Relaxed structures from a DFT study of one HCl molecule in hydrogenated amorphous silicon, with 10% H (modelled as H12Si108)

They can include metastable forms, forms that only their symmetry keeps from distorting, and reference structures, such as a clean host or a free molecule. Many lattices were held, and may come from another functional. Learned potentials proposed many of the starting structures, and made any amorphous part.

A cell of the film with one added HCl (1 Cl, 13 H and 108 Si atoms), relaxed in r2SCAN+rVV10:
122
Lattice="12.8895 0.1706 -0.2173 0.1676 13.565 -0.2378 -0.2162 -0.2357 13.3633" pbc="T T T"
H 11.985 3.521 -0.235
Si 12.383 2.089 -0.139
Si 4.004 8.971 0.13
Si 11.507 10.653 0.195
Si 4.782 13.239 0.183
Si 6.201 6.153 0.368
Si 8.461 5.29 0.549
H 11.003 7.099 0.528
Si 9.539 7.353 0.628
Si 0.878 11.086 0.697
H 11.266 13.48 1.043
Si 3.163 3.379 1.218
H 1.851 4.097 1.232
Si 7.224 9.933 1.189
Si 8.555 13.323 1.216
Si 6.551 12.139 1.326
Si 5.707 8.183 1.495
Si 7.132 1.825 1.727
Si 4.79 4.97 1.809
Si 2.76 10.032 1.836
Si 11.985 0.992 1.851
Cl 0.271 6.954 1.899
Si 3.166 13.399 1.898
Si 0.943 12.866 2.168
Si 8.199 3.786 2.337
Si 9.087 9.038 2.274
H 1.525 6.769 2.354
Si 10.883 10.537 2.517
H 10.787 6.466 2.914
Si 3.377 1.871 3.015
H 12.763 4.594 3.246
Si 9.67 12.584 3.163
Si 3.58 6.199 3.34
Si 3.883 11.672 3.27
Si 6.436 4.744 3.519
Si 2.645 8.323 3.5
Si 6.012 12.583 3.536
Si 5.606 1.433 3.595
Si 10.705 1.044 3.767
Si 4.99 8.13 3.763
Si 9.374 2.887 4.142
Si 10.497 6.722 4.351
Si 8.651 8.162 4.399
Si 12.416 10.373 4.386
Si 0.672 12.279 4.466
Si 6.715 6.859 4.641
Si 7.975 12.013 4.72
Si 0.41 4.593 4.848
Si 2.725 4.72 5.034
Si 2.729 2.314 5.233
Si 5.926 3.197 5.201
Si 1.104 8.416 5.27
Si 2.838 12.022 5.299
Si 10.095 4.693 5.397
Si 12.164 0.692 5.473
Si 12.514 6.822 5.487
Si 7.912 2.186 5.835
Si 8.629 10.048 5.856
Si 0.503 2.544 5.998
H 11.246 4.224 6.232
Si 10.944 10.701 6.195
Si 7.573 0.044 6.65
Si 3.37 0.485 6.687
Si 6.754 6.301 6.894
Si 3.327 10.417 6.931
Si 11.375 12.942 6.895
Si 3.247 5.65 7.12
Si 2.76 8.114 7.056
Si 5.296 4.492 7.151
Si 8.807 5.249 7.198
Si 5.454 -0.04 7.693
Si 12.087 7.299 7.793
Si 8.352 3.118 7.892
Si 12.118 9.648 7.91
Si 7.374 10.082 7.91
Si 5.274 11.261 8.056
Si 9.421 13.342 8.053
Si 1.287 10.696 8.207
Si 0.813 2.892 8.311
Si 6.655 7.935 8.593
Si 0.352 12.783 8.567
Si 1.923 0.846 8.653
Si 10.161 6.269 8.747
Si 6.289 3.341 8.955
Si 2.125 4.719 9.052
Si 9.766 1.881 9.213
Si 8.953 11.323 9.275
Si 2.569 7.99 9.45
Si 11.861 2.973 9.598
Si 0.776 6.528 9.645
Si 5.504 1.21 9.687
Si 8.268 6.941 9.932
Si 11.113 10.459 9.89
Si 4.851 7.626 10.097
Si 2.195 10.116 10.239
Si 4.337 11.014 10.219
Si 12.324 12.48 10.45
Si 7.202 4.874 10.487
Si 3.285 1.003 10.616
Si 10.884 4.945 10.571
H 12.532 2.201 10.697
Si 3.337 4.578 11.206
Si 12.284 6.748 11.338
Si 6.963 0.522 11.435
Si 8.981 1.771 11.378
Si 8.084 11.868 11.368
Si 5.318 5.779 11.454
Si 5.098 9.372 11.611
Si 3.413 12.6 11.578
Si 11.048 8.871 11.681
Si 8.959 4.093 11.838
Si 8.839 8.111 11.888
Si 1.315 11.541 11.91
Si 10.814 0.404 11.976
H 2.371 5.346 12.062
Si 7.285 9.819 12.249
Si 3.63 2.555 12.374
H 0.187 6.231 12.76
Si 9.848 12.32 12.896
H 2.84 7.661 13.045
H 0.732 1.557 13.123
Si 5.592 1.397 13.161

A cell of the film with one added HCl (1 Cl, 13 H and 108 Si atoms), relaxed in r2SCAN+rVV10:
122
Lattice="12.8895 0.1706 -0.2173 0.1676 13.565 -0.2378 -0.2162 -0.2357 13.3633" pbc="T T T"
Si 3.978 8.969 0.117
Si 11.486 10.657 0.195
Si 4.762 13.242 0.182
Si 6.179 6.168 0.373
Si 8.443 5.326 0.561
H 11.006 7.232 0.616
Si 9.52 7.402 0.648
Si 0.861 11.08 0.681
H 11.276 13.468 1.016
Si 3.146 3.363 1.215
H 1.832 4.077 1.229
Si 7.176 9.941 1.193
Si 8.541 13.333 1.207
Cl 11.622 4.575 1.278
Si 6.533 12.151 1.323
Si 5.661 8.186 1.51
Si 7.107 1.829 1.723
Si 12.012 0.979 1.803
Si 4.772 4.954 1.8
Si 2.719 10.003 1.83
Si 3.156 13.379 1.907
H 11.23 5.455 2.154
Si 0.937 12.836 2.181
Si 8.15 3.804 2.325
Si 9.042 9.074 2.285
Si 10.86 10.552 2.518
Si 3.361 1.86 3.017
H 10.992 6.759 3.004
Si 9.668 12.611 3.152
Si 3.527 6.167 3.31
Si 3.87 11.636 3.269
Si 2.484 8.205 3.398
Si 6.398 4.747 3.526
Si 5.996 12.58 3.537
Si 5.59 1.431 3.601
H 0.003 4.585 3.572
Si 10.719 1.077 3.717
Si 4.887 8.16 3.763
Si 9.352 2.896 4.1
Si 10.506 6.805 4.428
Si 8.594 8.176 4.396
Si 12.395 10.38 4.395
Si 0.663 12.277 4.477
Si 6.639 6.877 4.626
Si 7.972 12.034 4.713
Si 0.459 4.662 4.978
Si 2.769 4.729 5.083
Si 2.725 2.32 5.234
Si 5.919 3.195 5.21
Si 10.089 4.71 5.331
Si 1.078 8.42 5.267
Si 2.834 12.019 5.297
Si 12.147 0.709 5.453
Si 12.506 6.854 5.619
Si 7.922 2.198 5.824
Si 8.604 10.064 5.853
Si 0.504 2.551 6.006
H 11.253 4.229 6.14
Si 10.921 10.701 6.199
Si 7.572 0.059 6.647
Si 3.365 0.485 6.683
Si 6.773 6.31 6.882
Si 3.323 10.415 6.926
Si 11.358 12.951 6.877
Si 2.765 8.112 7.045
Si 5.328 4.497 7.172
Si 8.845 5.276 7.176
Si 3.29 5.662 7.158
Si 5.452 -0.035 7.688
Si 8.375 3.141 7.871
Si 12.089 7.323 7.897
Si 12.105 9.659 7.918
Si 7.364 10.089 7.911
Si 5.267 11.265 8.055
Si 9.415 13.355 8.056
Si 1.281 10.694 8.196
Si 0.822 2.894 8.315
Si 0.344 12.781 8.542
Si 6.663 7.934 8.592
Si 1.921 0.843 8.651
Si 10.167 6.256 8.79
Si 6.32 3.341 8.961
Si 2.127 4.726 9.066
Si 9.767 1.897 9.211
Si 8.941 11.33 9.274
Si 2.572 7.994 9.445
Si 11.87 2.966 9.599
Si 5.513 1.211 9.683
Si 0.794 6.531 9.723
Si 8.261 6.934 9.949
Si 11.093 10.448 9.884
Si 4.853 7.625 10.092
Si 2.19 10.118 10.229
Si 4.33 11.02 10.215
Si 12.306 12.449 10.413
Si 7.207 4.866 10.508
Si 3.288 1.002 10.609
H 12.55 2.138 10.647
Si 10.906 4.933 10.621
Si 3.334 4.577 11.213
Si 6.964 0.528 11.44
Si 8.989 1.781 11.385
Si 12.289 6.755 11.419
Si 8.064 11.868 11.367
Si 5.313 5.781 11.456
Si 5.081 9.374 11.606
Si 3.4 12.599 11.574
Si 11.03 8.876 11.687
Si 10.797 0.359 11.928
Si 8.963 4.101 11.869
Si 8.821 8.125 11.897
Si 1.298 11.539 11.892
H 2.37 5.34 12.075
Si 7.261 9.827 12.255
Si 3.619 2.551 12.37
H 12.341 3.052 12.821
H 0.13 6.294 12.905
Si 9.83 12.313 12.889
H 0.874 0.954 13.027
H 2.826 7.656 13.018
Si 12.372 1.6 13.098
Si 5.576 1.397 13.156

A cell of the film with one added HCl (1 Cl, 13 H and 108 Si atoms), relaxed in r2SCAN+rVV10:
122
Lattice="13.5731 0.2809 -0.1255 0.2768 13.2642 -0.0296 -0.1275 -0.0315 12.9481" pbc="T T T"
Si 12.755 11.517 0.022
Si 0.355 1.567 0.083
Si 2.929 10.129 0.089
H 11.32 1.011 0.15
H 12.367 10.089 0.153
Si 1.536 3.508 0.347
Si 7.273 3.379 0.463
Si 10.781 2.324 0.602
H 12.468 7.911 0.578
H 11.883 3.318 0.695
Si 6.826 7.296 1.14
Si 8.746 8.7 1.062
Si 0.281 7.333 1.164
Si 9.027 12.722 1.183
Si 3.38 2.326 1.269
Si 7.139 1.164 1.375
Si 7.626 10.78 1.36
H 11.91 5.943 1.843
Si 0.871 5.171 1.859
Si 3.126 5.796 1.878
Si 7.423 5.137 1.958
Si 2.917 11.34 2.141
Si 12.774 12.328 2.224
Si 0.179 0.788 2.373
H 11.391 9.59 2.442
Si 2.584 0.471 2.5
Si 10.413 1.963 2.832
Si 10.329 8.597 2.807
Si 3.937 3.921 2.934
Si 10.524 12.887 2.928
Si 11.179 6.421 3.046
Si 1.083 8.517 3.016
Si 5.688 8.095 3.089
Si 3.345 7.649 3.234
Si 0.909 10.803 3.324
Si 9.277 5.239 3.435
Si 6.531 10.264 3.418
Si 6.52 0.779 3.598
Si 12.569 2.484 3.717
Si 5.973 4.597 3.72
Si 4.428 11.073 3.897
Si 0.279 4.191 3.997
Si 4.311 0.12 4.171
Si 9.098 3.096 4.365
Si 8.758 12.849 4.568
Si 6.821 2.768 4.79
Si 2.526 4.085 4.85
Si 6.343 6.632 4.821
Si 12.574 6.135 4.925
Si 0.589 7.502 5.03
Si 9.563 8.917 5.015
Si 8.631 6.696 5.13
Si 2.687 6.525 5.225
Si 7.954 10.674 5.266
Si 1.163 11.096 5.675
Si 9.587 1.349 5.829
Si 12.008 1.596 5.863
Si 3.439 10.385 5.929
H 11.278 13.061 6.062
Si 4.428 0.685 6.431
Si 13.691 9.429 6.472
Cl 11.13 11.76 6.519
Si 11.361 8.9 6.593
Si 3.055 2.635 6.665
Si 3.549 8.117 6.702
Si 0.399 13.116 6.756
Si 5.581 7.17 6.917
Si 6.194 2.173 7.041
Si 11.63 6.612 7.052
Si 9.392 5.925 7.184
Si 6.85 10.778 7.418
Si 4.611 11.758 7.467
Si 1.4 1.578 7.818
Si 8.391 1.816 7.78
Si 11.55 2.665 7.938
Si 4.538 3.434 8.266
Si 9.526 3.821 8.29
Si 6.578 8.648 8.384
Si 4.81 5.739 8.619
Si 8.688 7.664 8.602
Si 10.214 9.478 8.567
Si 0.892 8.451 8.784
Si 13.467 12.775 8.833
Si 3.171 7.588 8.948
Si 8.632 11.255 8.889
Si -0.029 2.883 9.132
Si 12.79 7.13 9.112
Si 8.952 0.253 9.415
Si 11.291 0.844 9.521
Si 3.318 11.584 9.46
Si 1.694 0.247 9.678
Si 1.108 10.62 9.711
Si 0.278 4.964 10.129
Si 4.957 8.575 10.236
Si 11.334 8.588 10.426
Si 9.764 4.553 10.528
Si 6.36 5.595 10.466
Si 3.95 2.948 10.568
Si 8.509 6.501 10.586
Si 7.601 1.43 10.996
Si 12.518 2.24 10.972
H 12.34 9.477 11.07
Si 8.308 10.434 11.063
Si 6.166 3.411 11.229
Si 11.988 4.52 11.243
H 1.176 8.215 11.263
Si 4.388 10.541 11.325
Si 2.287 4.515 11.379
Si 9.3 8.357 11.745
H 9.457 11.191 11.659
Si 1.805 0.217 11.97
Si 5.443 7.044 12.024
Si 1.137 11.305 11.989
Si 8.997 2.95 12.1
H 11.613 12.141 12.094
Si 3.922 1.213 12.179
Si 6.438 11.202 12.256
Si 6.06 0.262 12.382
H 11.956 5.097 12.621
Si 3.322 6.261 12.569
Si 1.801 8.001 12.615
H 9.516 12.745 12.778

A cell of the film with one added HCl (1 Cl, 13 H and 108 Si atoms), relaxed in r2SCAN+rVV10:
122
Lattice="13.5731 0.2809 -0.1255 0.2768 13.2642 -0.0296 -0.1275 -0.0315 12.9481" pbc="T T T"
Si 12.765 11.515 0.034
Si 0.362 1.558 0.112
Si 2.944 10.121 0.092
H 11.29 1.006 0.174
H 12.375 10.089 0.179
Si 1.535 3.509 0.347
Si 7.252 3.378 0.478
Si 10.751 2.314 0.643
H 12.47 7.901 0.55
H 11.873 3.281 0.763
Si 8.758 8.707 1.039
Si 0.283 7.327 1.141
Si 6.856 7.279 1.124
Si 3.388 2.325 1.248
Si 9.039 12.716 1.191
Si 7.634 10.781 1.344
Si 7.146 1.158 1.392
H 11.914 5.943 1.838
Si 0.869 5.169 1.86
Si 3.131 5.798 1.851
Si 7.462 5.127 1.971
Si 2.935 11.346 2.136
Si 12.791 12.336 2.228
Si 0.192 0.794 2.403
H 11.411 9.571 2.428
Si 2.607 0.476 2.502
Si 10.339 8.587 2.783
Si 10.41 1.937 2.877
Si 3.963 3.919 2.89
Si 10.538 12.859 2.941
Si 11.186 6.411 3.047
Si 1.092 8.531 2.979
Si 5.716 8.091 3.061
Si 3.369 7.685 3.155
Si 0.928 10.812 3.313
Si 6.542 10.262 3.397
Si 9.313 5.186 3.466
Si 6.548 0.77 3.622
Si 5.988 4.593 3.711
Si 12.572 2.461 3.769
Si 4.443 11.069 3.89
Si 0.282 4.187 4.008
Si 4.333 0.113 4.175
Si 9.112 3.04 4.443
Si 8.791 12.798 4.589
Si 6.825 2.77 4.802
Si 2.557 4.084 4.793
Si 6.357 6.634 4.806
Si 12.589 6.161 4.922
Si 0.613 7.52 4.992
Si 9.57 8.922 4.988
Si 2.73 6.555 5.121
Si 8.648 6.688 5.117
Si 7.946 10.647 5.261
Si 1.191 11.094 5.664
Si 9.628 1.224 5.881
Si 11.973 1.487 5.889
Si 3.459 10.378 5.919
Si 4.421 0.673 6.436
Si 3.035 2.612 6.645
Si 11.368 9.018 6.565
Si 0.143 9.161 6.584
Si 3.56 8.11 6.666
Si 0.366 13.058 6.781
Si 5.597 7.176 6.904
Si 6.185 2.167 7.04
Si 11.628 6.714 7.042
Si 9.412 5.962 7.18
Cl 1.397 5.249 7.386
Si 6.837 10.784 7.409
Si 4.604 11.756 7.466
Si 1.372 1.558 7.822
Si 8.391 1.831 7.766
Si 11.554 2.644 7.932
Si 4.522 3.435 8.243
Si 9.544 3.833 8.269
H 0.695 4.543 8.371
Si 6.585 8.658 8.377
Si 10.229 9.565 8.536
Si 4.818 5.743 8.607
Si 8.712 7.718 8.577
Si 0.897 8.444 8.796
Si 3.196 7.606 8.93
Si 8.618 11.307 8.859
Si 13.428 12.736 8.86
Si 13.501 3.108 9.098
Si 12.752 7.168 9.149
Si 8.925 0.292 9.427
Si 11.27 0.844 9.543
Si 3.31 11.573 9.46
Si 1.667 0.223 9.677
Si 1.103 10.601 9.734
Si 4.97 8.585 10.228
Si 0.158 4.985 10.291
Si 6.372 5.605 10.44
Si 11.325 8.666 10.412
Si 3.945 2.954 10.546
Si 9.718 4.549 10.521
Si 8.517 6.535 10.555
Si 7.582 1.441 11.017
Si 8.312 10.468 11.038
Si 12.458 2.214 11.054
H 12.317 9.56 11.069
Si 6.158 3.429 11.231
H 1.183 8.224 11.249
Si 11.89 4.476 11.342
Si 4.392 10.544 11.322
Si 2.271 4.514 11.37
H 9.463 11.225 11.631
Si 9.302 8.39 11.719
Si 1.797 0.213 11.969
Si 5.454 7.04 12.01
Si 1.145 11.295 12.002
Si 8.979 2.957 12.121
H 11.624 12.135 12.101
Si 3.912 1.215 12.161
Si 6.442 11.214 12.244
Si 6.048 0.27 12.401
Si 3.324 6.26 12.543
Si 1.807 7.999 12.599
H 11.808 5.064 12.711
H 9.531 12.744 12.788

A cell of the film with one added HCl (1 Cl, 13 H and 108 Si atoms), relaxed in r2SCAN+rVV10:
122
Lattice="13.5731 0.2809 -0.1255 0.2768 13.2642 -0.0296 -0.1275 -0.0315 12.9481" pbc="T T T"
Si 12.75 11.533 0.01
Si 0.368 1.551 0.078
Si 2.937 10.111 0.068
H 12.341 10.109 0.13
H 11.329 1.043 0.177
Si 1.518 3.508 0.35
Si 7.312 3.386 0.496
H 12.468 7.91 0.567
Si 10.819 2.36 0.655
H 11.947 3.322 0.772
Si 8.748 8.706 1.035
Si 6.842 7.285 1.139
Si 0.279 7.323 1.156
Si 9.043 12.71 1.214
Si 3.362 2.357 1.296
Si 7.623 10.779 1.343
Si 7.199 1.186 1.465
H 11.89 5.918 1.828
Si 0.852 5.161 1.872
Si 3.111 5.788 1.886
Si 7.439 5.134 1.987
Si 2.925 11.331 2.106
Si 12.779 12.329 2.212
Si 0.182 0.787 2.376
H 11.408 9.563 2.424
Si 2.591 0.46 2.478
Si 10.33 8.583 2.774
Si 10.412 1.94 2.872
Si 3.928 3.931 2.963
Si 11.161 6.401 3.032
Si 1.091 8.516 2.997
Si 10.543 12.861 2.957
Si 5.69 8.085 3.081
Si 3.344 7.642 3.233
Si 0.915 10.801 3.287
Si 6.53 10.256 3.394
Si 9.291 5.183 3.477
Si 6.552 0.774 3.66
Si 5.974 4.593 3.729
Si 12.568 2.438 3.772
Si 4.429 11.066 3.861
Si 0.253 4.171 4.017
Si 4.315 0.115 4.14
Si 9.115 3.033 4.449
Si 8.79 12.798 4.609
Si 6.826 2.783 4.819
Si 6.35 6.632 4.82
Si 2.499 4.084 4.866
Si 12.562 6.154 4.909
Si 0.578 7.516 5.01
Si 9.559 8.92 4.978
Si 8.639 6.689 5.126
Si 2.669 6.52 5.224
Si 7.936 10.641 5.257
Si 1.166 11.09 5.632
Si 9.619 1.223 5.903
Si 11.963 1.475 5.889
Si 3.418 10.337 5.858
Si 4.399 0.67 6.39
Si 13.685 9.46 6.445
Si 11.347 9.02 6.56
Si 3.024 2.612 6.668
Si 3.546 8.101 6.691
Si 0.359 13.045 6.768
Si 5.585 7.17 6.914
Si 6.173 2.171 7.033
Si 11.614 6.71 7.019
Si 9.402 5.958 7.184
Si 6.813 10.778 7.392
Si 4.538 11.708 7.393
Si 1.364 1.536 7.811
Si 8.379 1.841 7.789
Si 11.564 2.651 7.922
Si 4.512 3.444 8.257
Si 9.552 3.835 8.276
Si 6.572 8.658 8.381
Si 10.218 9.567 8.535
Si 4.806 5.745 8.62
Si 8.701 7.719 8.573
Si 0.872 8.442 8.767
Si 3.17 7.605 8.943
Si 8.605 11.317 8.857
Si 13.426 12.73 8.85
Si -0.029 2.871 9.138
Si 12.771 7.138 9.087
Si 3.245 11.487 9.399
Cl 5.835 13.355 9.437
Si 8.945 0.303 9.452
Si 11.284 0.854 9.53
Si 1.679 0.188 9.656
Si 1.05 10.575 9.736
H 4.66 1.003 9.897
Si 0.27 4.969 10.113
Si 4.965 8.578 10.246
Si 11.329 8.632 10.39
Si 9.776 4.585 10.517
Si 6.378 5.598 10.457
Si 3.979 2.992 10.596
Si 8.52 6.54 10.553
Si 12.515 2.24 10.981
H 12.346 9.497 11.048
Si 8.304 10.487 11.043
Si 7.673 1.465 11.105
Si 11.995 4.524 11.24
Si 6.209 3.419 11.253
H 1.184 8.19 11.253
Si 4.38 10.557 11.301
Si 2.269 4.522 11.388
H 9.459 11.24 11.632
Si 9.295 8.399 11.712
Si 1.834 0.216 11.951
Si 5.455 7.033 12.025
Si 1.139 11.299 11.995
Si 9.059 3.018 12.148
H 11.628 12.176 12.074
Si 3.946 1.236 12.251
Si 6.43 11.247 12.25
Si 6.102 0.309 12.497
H 11.96 5.099 12.619
Si 3.332 6.25 12.577
Si 1.804 7.984 12.608
H 9.536 12.752 12.812

A cell of the film with one added HCl (1 Cl, 13 H and 108 Si atoms), relaxed in r2SCAN+rVV10:
122
Lattice="13.5731 0.2809 -0.1255 0.2768 13.2642 -0.0296 -0.1275 -0.0315 12.9481" pbc="T T T"
H 11.323 5.482 -0.068
Si 12.755 11.507 0.031
H 11.31 1.024 0.138
Si 0.346 1.567 0.078
Si 2.928 10.122 0.093
H 12.39 10.075 0.186
Si 1.518 3.512 0.355
Cl 10.127 5.871 0.434
Si 7.284 3.388 0.475
Si 10.771 2.337 0.591
H 12.456 7.883 0.584
H 11.884 3.326 0.653
Si 8.743 8.728 1.053
Si 0.274 7.312 1.165
Si 6.848 7.276 1.157
Si 9.024 12.721 1.186
Si 3.367 2.328 1.269
Si 7.143 1.17 1.382
Si 7.612 10.789 1.355
Si 0.857 5.156 1.894
Si 3.116 5.787 1.879
Si 7.446 5.115 2.014
H 12.115 6.001 2.143
Si 2.919 11.335 2.138
Si 12.777 12.333 2.222
Si 0.172 0.794 2.375
Si 2.581 0.467 2.499
H 11.404 9.593 2.476
Si 10.41 1.97 2.834
Si 10.331 8.604 2.815
Si 3.929 3.918 2.94
Si 10.529 12.887 2.924
Si 1.069 8.5 3.014
Si 5.685 8.084 3.086
Si 11.191 6.443 3.214
Si 3.338 7.641 3.231
Si 0.906 10.789 3.303
Si 6.519 10.257 3.405
Si 9.307 5.191 3.523
Si 6.53 0.775 3.609
Si 5.964 4.586 3.739
Si 12.562 2.455 3.755
Si 4.425 11.069 3.897
Si 0.259 4.179 4.055
Si 4.315 0.114 4.168
Si 9.106 3.029 4.438
Si 8.772 12.802 4.569
Si 6.818 2.762 4.807
Si 6.338 6.63 4.83
Si 2.518 4.082 4.859
Si 12.589 6.136 5.049
Si 0.59 7.506 5.042
Si 9.547 8.936 5.011
Si 8.627 6.702 5.146
Si 2.687 6.526 5.226
Si 7.927 10.657 5.264
Si 1.178 11.081 5.644
Si 9.614 1.211 5.864
Si 11.957 1.46 5.856
Si 3.443 10.378 5.925
Si 4.428 0.681 6.427
Si 13.695 9.459 6.465
Si 11.353 9.023 6.583
Si 3.043 2.616 6.659
Si 3.545 8.115 6.706
Si 0.357 13.034 6.739
Si 5.577 7.171 6.924
Si 6.181 2.172 7.049
Si 11.618 6.727 7.108
Si 9.4 5.975 7.196
Si 6.82 10.796 7.407
Si 4.59 11.766 7.465
Si 1.379 1.509 7.76
Si 8.391 1.834 7.753
Si 11.559 2.632 7.893
Si 9.552 3.83 8.244
Si 4.513 3.426 8.273
Si 6.558 8.672 8.378
Si 4.795 5.735 8.619
Si 8.685 7.745 8.562
Si 10.224 9.568 8.557
Si 0.888 8.464 8.791
Si 13.43 12.726 8.823
Si 8.608 11.318 8.853
Si 3.165 7.593 8.952
Si -0.01 2.845 9.076
Si 12.777 7.17 9.152
Si 8.921 0.299 9.412
Si 11.272 0.827 9.496
Si 3.308 11.575 9.46
Si 1.66 0.223 9.658
Si 1.106 10.613 9.732
Si 0.338 4.959 10.008
Si 4.955 8.575 10.246
Si 6.367 5.607 10.448
Si 11.312 8.648 10.441
Si 9.744 4.563 10.484
Si 8.509 6.554 10.521
Si 3.948 2.961 10.579
Si 12.552 2.171 10.918
Si 7.574 1.441 11.004
Si 12.033 4.434 11.031
Si 8.294 10.494 11.028
H 12.315 9.542 11.083
Si 6.163 3.431 11.238
H 1.181 8.213 11.264
Si 4.381 10.542 11.328
Si 2.272 4.515 11.381
H 9.445 11.252 11.618
Si 9.251 8.42 11.713
Si 1.797 0.221 11.955
Si 5.455 7.034 12.033
Si 1.135 11.305 12.001
Si 8.989 2.958 12.08
H 11.602 12.107 12.097
Si 3.908 1.221 12.18
Si 6.428 11.223 12.248
Si 6.043 0.276 12.399
H 12.262 4.972 12.441
Si 3.323 6.256 12.57
Si 1.797 7.992 12.618
H 9.512 12.746 12.782

A cell of the film with one added HCl (1 Cl, 13 H and 108 Si atoms), relaxed in r2SCAN+rVV10:
122
Lattice="13.5731 0.2809 -0.1255 0.2768 13.2642 -0.0296 -0.1275 -0.0315 12.9481" pbc="T T T"
H 13.23 10.142 0.008
Si 13.126 11.632 -0.037
Si 0.381 1.581 0.1
Si 3.05 10.095 0.146
H 11.321 1.012 0.187
Si 1.523 3.539 0.374
Cl 10.772 10.474 0.406
Si 7.273 3.382 0.496
Si 10.791 2.329 0.647
H 12.44 7.941 0.642
H 11.902 3.314 0.739
Si 8.636 8.639 1.087
Si 6.751 7.234 1.192
Si 0.263 7.359 1.206
Si 8.993 12.741 1.215
Si 3.386 2.372 1.293
Si 7.128 1.184 1.433
Si 7.581 10.771 1.391
H 11.195 9.881 1.535
Si 0.842 5.185 1.903
Si 3.098 5.821 1.906
H 11.86 5.886 1.868
Si 7.409 5.102 2.024
Si 2.947 11.354 2.162
Si 12.845 12.376 2.185
Si 0.222 0.832 2.408
Si 2.625 0.49 2.51
H 11.368 9.346 2.684
Si 10.418 1.959 2.88
Si 10.178 8.408 2.904
Si 10.559 12.886 2.911
Si 3.909 3.951 2.971
Si 1.075 8.547 3.047
Si 11.142 6.303 3.102
Si 5.651 8.073 3.133
Si 3.314 7.655 3.282
Si 0.927 10.833 3.332
Si 6.488 10.248 3.434
Si 9.247 5.142 3.535
Si 6.535 0.75 3.65
Si 12.572 2.457 3.795
Si 5.951 4.563 3.77
Si 4.408 11.07 3.948
Si 0.26 4.186 4.055
Si 4.32 0.115 4.203
Si 9.087 2.996 4.47
Si 8.81 12.78 4.582
Si 6.803 2.738 4.84
Si 2.504 4.102 4.89
Si 6.313 6.604 4.86
Si 12.564 6.15 4.966
Si 0.553 7.539 5.053
Si 9.498 8.879 5.092
Si 8.598 6.642 5.193
Si 2.645 6.543 5.27
Si 7.921 10.643 5.268
Si 1.165 11.117 5.686
Si 9.621 1.195 5.905
Si 11.96 1.476 5.908
Si 3.422 10.391 5.972
Si 4.418 0.695 6.457
Si 13.674 9.482 6.494
Si 11.337 9.013 6.614
Si 3.028 2.632 6.688
Si 3.525 8.128 6.742
Si 0.357 13.065 6.809
Si 5.558 7.177 6.943
Si 6.183 2.168 7.084
Si 11.619 6.708 7.075
Si 9.408 5.938 7.235
Si 6.829 10.789 7.411
Si 4.611 11.776 7.48
Si 1.361 1.567 7.823
Si 8.393 1.815 7.797
Si 11.558 2.642 7.946
Si 4.518 3.442 8.282
Si 9.547 3.814 8.31
Si 6.572 8.661 8.391
Si 4.78 5.747 8.638
Si 8.696 7.713 8.602
Si 10.217 9.555 8.595
Si 0.882 8.493 8.827
Si 8.599 11.304 8.87
Si 13.468 12.77 8.906
Si 13.534 3.171 9.027
Si 3.156 7.601 8.989
Si 12.774 7.174 9.145
Si 8.942 0.282 9.459
Si 3.354 11.604 9.476
Si 11.288 0.855 9.57
Si 1.719 0.267 9.687
Si 1.164 10.652 9.76
Si 0.254 4.984 10.139
Si 4.971 8.573 10.255
Si 9.751 4.561 10.548
Si 6.34 5.615 10.468
Si 11.291 8.604 10.47
Si 3.971 3.026 10.589
Si 8.482 6.512 10.563
Si 7.61 1.456 11.042
Si 12.519 2.258 11.006
Si 8.266 10.453 11.032
Si 6.19 3.445 11.246
H 12.285 9.461 11.174
Si 11.975 4.535 11.265
H 1.132 8.288 11.305
Si 4.425 10.54 11.334
Si 2.262 4.547 11.399
H 9.399 11.31 11.504
Si 9.224 8.341 11.759
H 12.024 12.156 11.923
Si 1.924 0.352 11.966
Si 1.451 11.438 11.992
Si 9.011 2.971 12.146
Si 5.415 7.029 12.051
Si 3.995 1.327 12.202
Si 6.441 11.233 12.27
Si 6.075 0.291 12.425
H 11.944 5.116 12.642
Si 3.277 6.295 12.587
Si 1.767 8.045 12.645
H 9.42 12.805 12.782
